Relaxed crystal structures

MnCO3 (P2/c), relaxed in r2SCAN+U+rVV10:
{"group": "P2/c", "cell": {"a": 3.792, "b": 4.781, "c": 6.067, "beta": 105.73}, "sites": [["Mn", "2e", 0, 0.1875, 0.25], ["C", "2f", 0.5, 0.6861, 0.25], ["O", "2f", 0.5, 0.4168, 0.25], ["O", "4g", 0.2362, 0.1784, 0.6156]]}

Rb2O (Fm-3m), relaxed in r2SCAN+U+rVV10:
{"group": "Fm-3m", "cell": {"a": 6.692}, "sites": [["O", "4a", 0, 0, 0], ["Rb", "8c", 0.25, 0.25, 0.25]]}

TlMnO2 (C2/m), relaxed in r2SCAN+U+rVV10:
{"group": "C2/m", "cell": {"a": 5.892, "b": 2.937, "c": 6.616, "beta": 108.37}, "sites": [["Mn", "2a", 0, 0, 0], ["Tl", "2d", 0, 0.5, 0.5], ["O", "4i", 0.3145, 0, 0.8354]]}

TlMnO2 (P-1), relaxed in r2SCAN+U+rVV10:
{"group": "P-1", "cell": {"a": 3.254, "b": 5.076, "c": 7.755, "alpha": 79.5, "beta": 90.49, "gamma": 83.53}, "sites": [["Tl", "2i", 0.2432, 0.2855, 0.3735], ["Mn", "2i", 0.2607, 0.7561, 0.0034], ["O", "2i", 0.207, 0.0423, 0.1324], ["O", "2i", 0.3063, 0.4881, 0.8551]]}

TlMnO2 (P-1), relaxed in PBEsol:
{"group": "P-1", "cell": {"a": 3.319, "b": 5.008, "c": 8.063, "alpha": 79.22, "beta": 91.82, "gamma": 81.22}, "sites": [["Tl", "2i", 0.2335, 0.295, 0.3617], ["Mn", "2i", 0.2836, 0.7654, -0.0041], ["O", "2i", 0.2141, 0.0431, 0.1242], ["O", "2i", 0.3319, 0.5005, 0.8549]]}

SrMn2O4 (P-1), relaxed in r2SCAN+U+rVV10:
{"group": "P-1", "cell": {"a": 3.418, "b": 5.016, "c": 6.257, "alpha": 79.2, "beta": 113.11, "gamma": 99.07}, "sites": [["Sr", "1b", 0, 0, 0.5], ["Mn", "2i", 0.225, 0.2621, 0.008], ["O", "2i", 0.2791, 0.9184, 0.2047], ["O", "2i", 0.8102, 0.3923, 0.1776]]}

NaMnO2 (Cmc21), relaxed in PBEsol:
{"group": "Cmc2_1", "cell": {"a": 2.812, "b": 5.667, "c": 10.828}, "sites": [["Mn", "4a", 0, 0.6968, 0.997], ["Na", "4a", 0, 0.6021, 0.2525], ["O", "4a", 0, 0.3006, 0.1016], ["O", "4a", 0, 0.0765, 0.8958]]}

NaMnO2 (Cmc21), relaxed in r2SCAN+U+rVV10:
{"group": "Cmc2_1", "cell": {"a": 2.851, "b": 5.591, "c": 10.785}, "sites": [["Mn", "4a", 0, 0.6902, 0.997], ["Na", "4a", 0, 0.6127, 0.2523], ["O", "4a", 0, 0.3069, 0.101], ["O", "4a", 0, 0.0638, 0.8951]]}
